Relaxed structures from a DFT study of C on Si's site next to a vacancy of Si in Si (Fd-3m)

They can include metastable forms and reference structures, such as a clean host or a free molecule. Learned potentials proposed many of the starting structures, and made any amorphous part.

A periodic cell (CSi254, charge +1, net moment 1 μB), relaxed in HSE06:
255
Lattice="-10.8781 10.8781 10.8781 10.8781 -10.8781 10.8781 10.8781 10.8781 -10.8781" pbc="T T T"
Si 9.518 9.522 -9.515
Si 10.876 8.157 -8.157
Si 8.156 10.882 -8.157
Si 9.514 6.795 -6.797
Si 6.799 9.519 -6.796
Si 10.875 5.436 -5.437
Si 8.155 8.156 -5.437
Si 13.601 8.152 -5.44
Si 5.452 10.88 -5.426
Si 10.871 10.882 -5.44
Si 9.51 4.077 -4.078
Si 14.958 4.099 -4.059
Si 6.796 6.791 -4.078
Si 12.237 6.799 -4.077
Si 4.091 9.516 -4.071
Si 9.518 9.519 -4.077
Si 6.818 12.239 -4.059
Si 10.873 2.738 -2.706
Si 16.322 2.724 -2.721
Si 8.161 5.442 -2.714
Si 13.602 5.478 -2.684
Si 5.457 8.154 -2.706
Si 10.881 8.162 -2.72
Si 2.723 10.874 -2.72
Si 8.197 10.883 -2.684
Si 5.443 13.603 -2.721
Si 2.721 16.317 -2.722
Si 14.959 1.362 -1.364
Si 6.794 4.075 -1.372
Si 4.08 6.776 -1.382
Si 9.527 6.808 -1.351
Si 4.081 12.24 -1.364
Si 1.356 20.394 -1.357
Si 12.24 4.108 -1.335
Si 6.827 9.521 -1.335
Si 0 0.002 0.002
Si 16.317 0.004 -0.002
Si 2.718 2.718 -0.006
Si 8.157 2.725 -0.007
Si 13.596 2.723 -0.001
Si 5.444 5.438 -0.007
Si 10.882 5.484 0.039
Si 2.72 8.143 -0.016
Si 8.203 8.163 0.039
Si 0.002 10.871 0.001
Si 5.442 10.877 -0.001
Si 2.723 13.598 -0.002
Si 0.003 16.312 0.011
Si 12.232 1.357 1.35
Si 1.357 6.788 1.345
Si 4.076 9.514 1.35
Si 1.354 1.367 1.36
Si 6.801 1.361 1.355
Si 17.679 1.362 1.356
Si 4.08 4.082 1.355
Si 9.525 4.087 1.362
Si 14.957 4.082 1.357
Si 6.806 6.806 1.362
Si 12.262 6.871 1.426
Si 9.59 9.543 1.426
Si 1.358 12.237 1.358
Si 6.801 12.238 1.357
Si -1.356 14.955 1.366
Si 4.081 14.96 1.356
Si 1.362 17.678 1.363
Si 16.313 -2.717 2.724
Si 2.718 -0.001 2.716
Si 8.156 -0.004 2.714
Si 13.597 0.001 2.718
Si -0.016 2.733 2.716
Si 5.439 2.72 2.714
Si 10.878 2.715 2.716
Si 16.315 2.723 2.718
Si 2.715 5.437 2.714
Si 8.158 5.439 2.715
Si 13.594 5.437 2.721
Si -0.002 8.152 2.713
Si 5.434 8.159 2.716
Si 2.72 10.878 2.718
Si 8.156 10.875 2.721
Si 0.002 13.594 2.724
Si 5.442 13.596 2.718
Si 2.722 16.315 2.721
Si 10.883 8.163 2.854
Si 14.955 -4.082 4.08
Si 1.359 -1.36 4.08
Si 6.799 -1.365 4.076
Si 12.237 -1.363 4.077
Si -1.371 1.372 4.079
Si 4.078 1.359 4.078
Si 9.518 1.354 4.074
Si 14.965 1.357 4.082
Si 1.354 4.08 4.076
Si 6.798 4.079 4.083
Si 12.235 4.074 4.08
Si -1.365 6.799 4.077
Si 4.073 6.799 4.074
Si 9.503 6.784 4.135
Si 1.356 9.518 4.077
Si 6.793 9.516 4.08
Si -1.363 12.236 4.08
Si 4.076 12.246 4.082
Si 1.36 14.958 4.082
Si 8.155 -2.724 5.439
Si 13.601 -2.721 5.443
Si 5.435 -0.007 5.434
Si 10.876 -0.004 5.439
Si -2.736 2.738 5.441
Si 2.712 2.716 5.434
Si 8.153 2.707 5.434
Si 13.599 2.715 5.436
Si -0.005 5.436 5.439
Si 5.426 5.434 5.433
Si -2.722 8.162 5.433
Si 2.715 8.157 5.439
Si 13.46 8.163 5.432
Si 10.882 10.741 5.432
Si -0.002 10.882 5.443
Si 5.434 10.88 5.436
Si -2.732 13.593 5.434
Si 10.857 5.397 5.457
Si 8.116 8.138 5.457
Si 2.72 13.611 5.453
Si -4.144 12.226 6.735
Si 6.796 -4.083 6.804
Si 12.237 -4.084 6.797
Si 4.077 -1.363 6.799
Si 9.514 -1.364 6.8
Si 1.356 1.358 6.799
Si 6.796 1.351 6.792
Si 12.241 1.354 6.796
Si -1.364 4.077 6.804
Si 4.07 4.077 6.792
Si 9.5 4.051 6.814
Si 14.952 4.087 6.789
Si -4.091 6.808 6.787
Si 1.355 6.795 6.8
Si 6.77 6.781 6.814
Si 12.179 6.784 6.811
Si -1.365 9.519 6.797
Si 4.073 9.522 6.796
Si 9.503 9.461 6.811
Si 6.806 12.233 6.789
Si 1.357 12.25 6.807
Si 13.602 -5.477 8.117
Si 5.446 2.727 8.14
Si -5.481 8.164 8.111
Si -2.758 10.883 8.117
Si -5.448 13.59 8.138
Si 8.161 -5.447 8.154
Si 5.434 -2.717 8.168
Si 10.875 -2.724 8.159
Si 2.723 0.004 8.158
Si 8.152 -0.001 8.162
Si 0.002 2.715 8.168
Si 10.881 2.707 8.161
Si -2.728 5.442 8.154
Si 2.718 5.433 8.162
Si 8.152 5.433 8.163
Si 10.857 8.138 8.198
Si -0.005 8.156 8.159
Si 5.425 8.162 8.161
Si 2.715 10.882 8.158
Si 8.158 10.88 8.156
Si 6.794 -6.789 9.52
Si 12.24 -6.826 9.487
Si 9.51 -4.083 9.518
Si 1.362 -1.357 9.518
Si 6.788 -1.358 9.526
Si 12.238 -1.365 9.515
Si 4.093 1.374 9.499
Si 9.522 1.351 9.518
Si -4.07 4.075 9.52
Si 1.361 4.069 9.526
Si 6.796 4.077 9.518
Si 12.231 4.079 9.517
Si -6.804 6.806 9.508
Si -1.364 6.791 9.518
Si 4.07 6.803 9.518
Si 9.5 6.781 9.544
Si -4.107 9.521 9.487
Si 1.354 9.519 9.515
Si 6.798 9.512 9.517
Si -6.799 12.238 9.513
Si -1.383 12.239 9.496
Si 4.067 -4.018 9.58
Si -1.299 1.348 9.58
Si 8.157 -8.154 10.87
Si 10.873 -5.455 10.857
Si 5.431 -5.421 10.884
Si 8.146 -2.717 10.881
Si 5.438 0.031 10.876
Si -2.702 2.712 10.884
Si 2.75 2.719 10.876
Si 8.174 2.727 10.868
Si -5.435 5.438 10.87
Si 0.002 5.427 10.881
Si 5.446 5.455 10.868
Si -8.158 8.159 10.88
Si -2.736 8.154 10.857
Si 2.712 8.161 10.879
Si 8.153 8.162 10.889
Si -5.441 10.877 10.872
Si -0.016 10.88 10.862
Si 2.725 -2.602 10.963
Si 0.117 0.006 10.963
Si 9.495 -6.779 12.234
Si 6.735 -4.018 12.247
Si 9.515 -1.363 12.237
Si 6.815 1.374 12.221
Si -1.299 4.016 12.247
Si 4.093 4.096 12.221
Si -4.06 6.776 12.234
Si 1.356 6.796 12.237
Si 6.796 6.803 12.244
Si -6.792 9.514 12.238
Si -1.371 9.516 12.223
Si 4.078 9.517 12.236
Si 3.952 -1.082 12.362
Si 1.637 1.233 12.362
C 3.042 0.323 13.272
Si 8.12 -5.4 13.591
Si 5.351 -2.602 13.589
Si 8.156 0.004 13.591
Si 0.117 2.632 13.589
Si 5.438 2.719 13.565
Si -2.681 5.401 13.591
Si 2.723 5.437 13.591
Si 8.152 5.433 13.596
Si -5.426 8.143 13.594
Si -0.007 8.157 13.591
Si 3.952 1.233 14.677
Si 4.01 -4.007 14.93
Si -1.288 1.291 14.93
Si 6.772 -6.77 14.953
Si 6.796 -1.357 14.952
Si -4.051 4.053 14.953
Si 1.362 4.077 14.952
Si 6.788 4.069 14.954
Si -6.787 6.788 14.958
Si -1.36 6.794 14.955
Si 5.351 0.006 16.197
Si 2.725 2.632 16.197
Si 5.397 -5.394 16.31
Si -2.675 2.678 16.31
Si -5.421 5.424 16.319
Si 0.003 5.437 16.311
Si 5.434 5.427 16.312
Si 4.01 -1.335 17.602
Si 1.384 1.291 17.603
Si 4.067 4.016 17.613
Si -1.351 4.068 17.665
Si 2.715 -0.004 19.036
Si 0.004 2.678 18.989
Si -1.353 1.355 20.386

A periodic cell (CSi254), relaxed in r2SCAN:
255
Lattice="-10.8885 10.8885 10.8885 10.8885 -10.8885 10.8885 10.8885 10.8885 -10.8885" pbc="T T T"
Si 9.534 9.529 -9.528
Si 10.895 8.166 -8.166
Si 8.172 10.887 -8.164
Si 9.531 6.807 -6.803
Si 6.812 9.526 -6.8
Si 10.885 5.44 -5.439
Si 8.172 8.166 -5.436
Si 13.608 8.164 -5.44
Si 5.465 10.887 -5.426
Si 14.969 4.107 -4.063
Si 6.811 6.801 -4.075
Si 12.246 6.805 -4.074
Si 4.11 9.523 -4.061
Si 9.535 9.527 -4.07
Si 6.833 12.245 -4.055
Si 10.883 2.735 -2.713
Si 16.335 2.73 -2.723
Si 8.174 5.45 -2.708
Si 13.614 5.484 -2.681
Si 5.488 8.168 -2.686
Si 10.898 8.172 -2.706
Si 2.732 10.882 -2.716
Si 8.217 10.893 -2.672
Si 5.451 13.612 -2.722
Si 1.371 4.086 -1.373
Si 6.801 4.076 -1.375
Si 4.095 6.789 -1.375
Si 1.364 9.524 -1.357
Si 4.095 12.246 -1.359
Si 4.073 17.699 -1.391
Si 12.251 4.103 -1.34
Si 9.544 6.812 -1.336
Si 6.875 9.523 -1.299
Si 16.335 0.003 -0.003
Si 2.726 2.717 -0.015
Si 8.164 2.723 -0.009
Si 13.61 2.714 -0.007
Si 5.461 5.446 -0.002
Si 10.903 5.475 0.043
Si 2.729 8.154 -0.009
Si -0.001 10.879 0.009
Si 5.463 10.885 0.007
Si 2.726 13.612 -0.007
Si 0.005 16.326 0.003
Si 8.275 8.181 0.102
Si 6.802 1.357 1.348
Si 12.242 1.351 1.349
Si 14.982 4.062 1.349
Si 1.359 1.37 1.357
Si 17.702 1.356 1.358
Si 4.09 4.082 1.352
Si 9.535 4.082 1.361
Si 1.362 6.804 1.358
Si 6.834 6.81 1.37
Si 12.277 6.845 1.43
Si -1.371 9.527 1.369
Si 4.09 9.523 1.357
Si 6.833 12.237 1.367
Si 1.361 12.252 1.358
Si -1.358 14.97 1.363
Si 4.09 14.971 1.352
Si 1.366 17.692 1.358
Si 9.716 9.51 1.536
Si 16.335 -2.72 2.726
Si 2.724 0.002 2.717
Si 8.159 -0.007 2.711
Si 13.613 -0.002 2.719
Si -0.013 2.735 2.718
Si 5.449 2.723 2.716
Si 10.888 2.71 2.718
Si 16.339 2.714 2.721
Si 2.722 5.44 2.716
Si 8.189 5.449 2.728
Si 13.623 5.412 2.708
Si -0.006 8.164 2.723
Si 5.452 8.164 2.72
Si 2.726 10.891 2.719
Si 8.2 10.868 2.733
Si -0.001 13.607 2.726
Si 5.458 13.606 2.717
Si -2.72 16.334 2.722
Si 2.727 16.328 2.721
Si 11.128 8.171 3.035
Si 14.974 -4.083 4.084
Si 1.362 -1.356 4.084
Si 6.8 -1.365 4.079
Si 12.251 -1.365 4.08
Si 9.525 1.349 4.076
Si -1.367 1.37 4.086
Si 4.084 1.363 4.082
Si 14.983 1.351 4.089
Si 1.358 4.084 4.082
Si 6.816 4.084 4.084
Si 12.249 4.067 4.082
Si 17.671 4.103 4.08
Si -1.371 6.805 4.085
Si 4.085 6.804 4.076
Si 9.564 6.789 4.125
Si 14.901 6.845 4.054
Si 1.359 9.532 4.08
Si 6.814 9.523 4.086
Si -1.372 12.248 4.082
Si 4.085 12.259 4.084
Si 1.361 14.972 4.085
Si 13.296 8.171 5.203
Si 5.449 -5.443 5.448
Si 10.897 -5.433 5.434
Si 8.161 -2.722 5.444
Si -0.002 0.005 5.449
Si 5.434 -0.01 5.444
Si 10.888 -0.007 5.443
Si -2.733 2.735 5.448
Si 2.717 2.719 5.444
Si 8.154 2.698 5.441
Si 13.613 2.71 5.443
Si -0.007 5.44 5.446
Si 5.44 5.437 5.438
Si 16.289 5.475 5.428
Si 8.151 8.137 5.445
Si -2.739 8.172 5.433
Si 2.721 8.166 5.436
Si -0.006 10.893 5.445
Si 5.446 10.889 5.438
Si -2.744 13.605 5.438
Si -5.44 16.33 5.441
Si 13.624 -2.719 5.453
Si 10.857 5.374 5.474
Si 2.724 13.624 5.456
Si 10.761 10.975 5.57
Si -4.167 12.227 6.728
Si 9.534 -6.788 6.797
Si 6.797 -4.075 6.813
Si 12.254 -4.08 6.806
Si 4.074 -1.361 6.814
Si 9.523 -1.363 6.808
Si 6.795 1.348 6.804
Si 12.255 1.349 6.806
Si 1.361 1.359 6.815
Si 9.505 4.033 6.826
Si -1.364 4.078 6.816
Si 4.08 4.082 6.801
Si 14.97 4.082 6.796
Si -4.109 6.812 6.787
Si 1.358 6.806 6.8
Si 6.794 6.79 6.812
Si 12.206 6.789 6.767
Si -1.375 9.527 6.796
Si 4.082 9.529 6.797
Si 9.511 9.472 6.82
Si 1.357 12.259 6.81
Si 6.811 12.253 6.794
Si -1.374 14.966 6.807
Si 13.625 -5.47 8.129
Si 13.603 5.449 8.142
Si -5.548 8.181 8.056
Si -2.774 10.893 8.114
Si -5.454 13.603 8.139
Si 8.163 -5.435 8.168
Si 5.436 -2.713 8.184
Si 10.887 -2.722 8.17
Si 2.723 0.005 8.183
Si 8.158 -0.003 8.173
Si 0.005 2.717 8.187
Si 5.444 2.724 8.159
Si 10.89 2.698 8.177
Si -2.738 5.45 8.157
Si 2.721 5.445 8.163
Si 8.163 5.431 8.169
Si 10.886 8.137 8.18
Si -0.01 8.166 8.159
Si 5.44 8.168 8.161
Si 2.719 10.887 8.159
Si 8.163 10.901 8.168
Si 6.802 -6.793 9.529
Si 9.518 -4.075 9.535
Si 6.789 -1.35 9.543
Si 9.527 1.348 9.536
Si 4.091 1.377 9.531
Si -4.071 4.076 9.53
Si 1.369 4.083 9.532
Si 6.802 4.08 9.529
Si 12.247 4.084 9.515
Si -1.371 6.801 9.52
Si 4.08 6.811 9.522
Si 9.519 6.79 9.537
Si -4.147 9.523 9.456
Si 1.354 9.526 9.519
Si 6.806 9.521 9.525
Si 12.245 9.523 9.517
Si -6.813 12.237 9.498
Si -1.391 12.245 9.498
Si 4.085 12.245 9.517
Si 4.067 -4.018 9.596
Si 1.367 -1.361 9.552
Si -1.285 1.339 9.61
Si -2.76 8.168 10.842
Si 8.166 -8.158 10.885
Si 5.436 -5.427 10.895
Si 10.883 -5.443 10.882
Si 8.148 -2.714 10.895
Si 5.421 0.01 10.911
Si -2.697 2.714 10.896
Si 2.732 2.727 10.902
Si 8.172 2.724 10.887
Si -5.444 5.446 10.87
Si 0.002 5.441 10.883
Si 5.451 5.461 10.881
Si -8.166 8.164 10.879
Si 2.717 8.169 10.884
Si 8.17 8.168 10.892
Si -10.884 10.889 10.885
Si -5.453 10.885 10.868
Si -0.02 10.887 10.866
Si 2.731 -2.611 11
Si 0.132 0.003 11.015
Si 6.801 1.377 12.24
Si 4.099 4.099 12.233
Si -4.071 6.789 12.236
Si 1.359 6.806 12.246
Si -6.803 9.523 12.241
Si -1.385 9.523 12.221
Si 4.085 9.524 12.246
Si 9.506 -6.782 12.251
Si 6.735 -4.018 12.264
Si -1.297 4.031 12.256
Si 6.809 6.811 12.251
Si 3.916 -1.062 12.415
Si 1.67 1.226 12.399
C 3.007 0.308 13.324
Si 8.124 -5.404 13.605
Si 5.331 -2.611 13.6
Si 8.149 0.005 13.608
Si 0.123 2.647 13.588
Si 5.43 2.727 13.6
Si -2.686 5.419 13.595
Si 2.729 5.447 13.602
Si -5.437 8.154 13.602
Si -0.01 8.169 13.596
Si 3.933 1.226 14.662
Si -1.331 1.367 14.941
Si 6.78 -1.361 14.964
Si -4.073 4.086 14.961
Si 1.364 4.088 14.967
Si 6.799 4.083 14.962
Si -6.804 6.804 14.97
Si -1.364 6.808 14.966
Si 5.317 0.003 16.199
Si 2.743 2.647 16.208
Si -2.706 2.732 16.335
Si 3.907 -1.379 17.503
Si 4.075 4.031 17.628
Si 1.39 1.367 17.662
Si 2.709 -0.021 19.02
Si -0.004 2.732 19.037
Si -1.351 1.365 20.408

A periodic cell (CSi254, net moment 2 μB), relaxed in r2SCAN:
255
Lattice="-10.8885 10.8885 10.8885 10.8885 -10.8885 10.8885 10.8885 10.8885 -10.8885" pbc="T T T"
Si 9.531 9.523 -9.523
Si 8.172 10.883 -8.157
Si 14.964 6.805 -6.802
Si 6.828 9.523 -6.779
Si 12.246 9.523 -6.797
Si 10.888 5.448 -5.426
Si 16.328 5.443 -5.445
Si 8.203 8.167 -5.402
Si 5.462 10.887 -5.425
Si 14.972 4.089 -4.07
Si 6.814 6.8 -4.078
Si 12.261 6.813 -4.053
Si 4.087 9.527 -4.076
Si 6.833 12.246 -4.057
Si 9.591 9.523 -4.015
Si 10.881 2.726 -2.723
Si 8.181 5.45 -2.715
Si 13.62 5.457 -2.692
Si 5.451 8.165 -2.719
Si 2.722 10.886 -2.716
Si 8.215 10.891 -2.675
Si 5.447 13.621 -2.731
Si 10.992 8.184 -2.612
Si 17.713 4.038 -1.382
Si 1.363 4.084 -1.355
Si 6.809 4.079 -1.373
Si 12.252 4.087 -1.353
Si 4.085 6.803 -1.362
Si 1.357 9.528 -1.354
Si 6.816 9.528 -1.356
Si 4.083 12.258 -1.366
Si 9.553 6.813 -1.345
Si 5.446 0.004 -0.004
Si 2.725 2.72 0.001
Si 8.174 2.733 -0.005
Si 13.607 2.711 0.001
Si 19.063 2.701 0.003
Si -0.001 5.443 0.003
Si 5.448 5.439 -0.004
Si 16.36 5.381 -0.028
Si 10.925 5.472 0.017
Si 2.719 8.163 0.003
Si 8.177 8.169 0.005
Si 5.446 10.893 -0.004
Si 2.717 13.623 -0.012
Si 5.447 16.328 -0.005
Si 4.084 -1.357 1.361
Si 17.695 1.35 1.367
Si 1.358 1.364 1.363
Si 6.809 1.37 1.359
Si 12.238 1.351 1.353
Si 4.084 4.084 1.363
Si 9.547 4.099 1.362
Si 14.97 4.07 1.362
Si 1.356 6.805 1.367
Si 6.812 6.805 1.357
Si 12.316 6.836 1.39
Si 4.082 9.531 1.359
Si 9.543 9.525 1.367
Si 6.81 12.25 1.36
Si 1.355 12.258 1.357
Si 4.08 14.973 1.358
Si 1.36 17.695 1.361
Si 5.44 -2.725 2.723
Si 10.886 -2.719 2.717
Si 16.344 -2.72 2.733
Si 2.721 0.002 2.728
Si 8.159 -0.003 2.721
Si 13.612 -0.003 2.719
Si -0.009 2.726 2.727
Si 5.455 2.735 2.726
Si 10.879 2.71 2.721
Si 16.331 2.711 2.725
Si 2.719 5.441 2.727
Si 13.591 5.404 2.741
Si 8.204 5.48 2.723
Si -0.014 8.169 2.719
Si 5.445 8.165 2.716
Si 10.983 8.264 2.726
Si 2.715 10.891 2.722
Si 8.174 10.891 2.722
Si -0.017 13.607 2.723
Si 5.442 13.609 2.718
Si 2.716 16.329 2.724
Si -0.008 19.043 2.73
Si 9.522 -4.076 4.08
Si 14.974 -4.081 4.085
Si 6.797 -1.36 4.085
Si 12.251 -1.362 4.08
Si -1.359 1.359 4.095
Si 4.085 1.37 4.088
Si 9.518 1.356 4.085
Si 14.978 1.351 4.093
Si 1.353 4.082 4.092
Si 6.826 4.107 4.081
Si 12.236 4.055 4.095
Si 17.684 4.087 4.079
Si -1.392 6.813 4.07
Si 4.081 6.806 4.083
Si 9.591 6.863 4.071
Si 1.351 9.523 4.085
Si 6.809 9.526 4.075
Si -1.393 12.234 4.07
Si 4.079 12.252 4.085
Si 1.351 14.971 4.09
Si 6.798 14.973 4.08
Si -1.375 17.675 4.094
Si -2.834 8.184 5.339
Si 8.163 -2.719 5.443
Si 13.614 -2.719 5.446
Si 10.891 0 5.44
Si -2.723 2.726 5.45
Si 8.165 2.729 5.447
Si -0.02 5.448 5.443
Si 5.446 5.449 5.445
Si 10.895 5.455 5.437
Si 8.179 8.172 5.435
Si -0.021 10.888 5.433
Si 5.441 10.879 5.435
Si -2.746 13.602 5.432
Si 8.153 13.616 5.449
Si -5.443 16.328 5.442
Si 10.879 -5.426 5.452
Si 2.724 -2.72 5.457
Si 0.01 -0.001 5.464
Si 5.441 0.003 5.452
Si 2.719 2.719 5.46
Si 13.61 2.71 5.452
Si 2.713 8.154 5.451
Si 2.716 13.614 5.451
Si 12.26 6.863 6.74
Si -1.43 9.523 6.74
Si -4.154 12.228 6.724
Si 6.809 -4.091 6.8
Si 12.251 -4.076 6.809
Si 4.089 -1.363 6.821
Si 9.531 -1.36 6.8
Si 1.373 1.346 6.836
Si 6.8 1.368 6.812
Si 12.247 1.356 6.814
Si -1.357 4.076 6.816
Si 4.082 4.086 6.811
Si 9.53 4.094 6.802
Si 14.969 4.1 6.784
Si -4.1 6.813 6.778
Si 1.349 6.787 6.818
Si 6.813 6.811 6.797
Si 4.077 9.523 6.801
Si 9.542 9.531 6.789
Si 1.348 12.247 6.802
Si 6.801 12.237 6.797
Si -1.373 14.965 6.8
Si -2.73 5.45 8.15
Si 13.608 5.48 8.127
Si -0.044 8.167 8.128
Si -2.77 10.891 8.117
Si -5.448 13.603 8.146
Si 10.883 -8.161 8.178
Si 8.167 -5.452 8.164
Si 13.608 -5.448 8.162
Si 5.457 -2.734 8.166
Si 10.888 -2.719 8.168
Si 2.745 -0.011 8.211
Si 8.173 0.006 8.158
Si 0.011 2.713 8.189
Si 5.44 2.728 8.181
Si 10.885 2.729 8.166
Si 2.713 5.415 8.198
Si 8.168 5.451 8.164
Si -5.451 8.169 8.154
Si 5.444 8.165 8.16
Si 10.897 8.172 8.152
Si 2.711 10.883 8.159
Si 8.174 10.887 8.157
Si 5.44 13.589 8.157
Si 9.531 -4.091 9.522
Si 6.818 -1.37 9.513
Si 9.519 1.368 9.531
Si -4.073 4.079 9.523
Si 6.804 4.095 9.527
Si 12.251 4.107 9.505
Si -6.803 6.805 9.519
Si -1.367 6.801 9.517
Si 4.079 6.805 9.524
Si 9.534 6.811 9.519
Si -9.52 9.526 9.522
Si -4.09 9.528 9.516
Si 1.333 9.523 9.503
Si 6.81 9.523 9.521
Si -6.805 12.25 9.521
Si -1.388 12.246 9.498
Si 4.076 12.238 9.525
Si 9.534 12.237 9.53
Si 4.128 -4.086 9.57
Si -1.281 1.34 9.597
Si 4.094 1.356 9.562
Si 1.373 4.027 9.589
Si 1.546 -1.378 9.717
Si 8.166 -2.734 10.875
Si 5.475 -0.016 10.858
Si 10.88 0.003 10.891
Si -2.703 2.714 10.891
Si 8.151 2.729 10.891
Si 0.001 5.439 10.886
Si 10.887 5.449 10.885
Si 5.442 5.452 10.89
Si -8.162 8.165 10.886
Si -2.726 8.165 10.88
Si 2.71 8.168 10.876
Si 8.171 8.165 10.887
Si -10.881 10.879 10.891
Si -0.021 10.886 10.869
Si 5.447 10.883 10.884
Si 0.114 -0.008 11.012
Si 2.725 2.644 10.995
Si 3.025 -2.721 11.149
Si 9.512 -6.8 12.247
Si 6.762 -4.086 12.203
Si 9.51 -1.363 12.242
Si 6.771 1.357 12.237
Si 9.52 4.087 12.249
Si -4.084 6.803 12.246
Si 1.358 6.807 12.246
Si -1.369 9.527 12.244
Si 4.085 9.523 12.247
Si -1.35 4.077 12.25
Si 4.081 4.091 12.25
Si 6.807 6.805 12.252
Si 1.501 1.235 12.525
Si 5.182 -2.719 13.305
Si 8.135 -5.431 13.6
Si 8.12 -0.01 13.586
Si 5.336 2.645 13.606
Si 0.008 2.726 13.635
Si -2.719 5.44 13.612
Si 8.134 5.415 13.619
Si 2.719 5.451 13.612
C 2.401 0.323 13.93
Si 6.614 -1.377 14.786
Si 1.498 -1.09 14.833
Si 3.807 1.235 14.83
Si 4.053 -4.052 14.903
Si -1.37 1.376 14.98
Si 6.743 4.027 14.958
Si 1.348 4.106 14.983
Si 2.718 -2.624 16.236
Si 5.32 -0.008 16.217
Si 5.426 -5.416 16.294
Si 0.008 0.026 16.323
Si 2.696 2.725 16.323
Si 4.076 -1.363 17.677
Si 1.351 1.376 17.701
Si -1.361 4.082 17.692
Si 4.081 4.077 17.682
Si 2.721 0.003 19.046
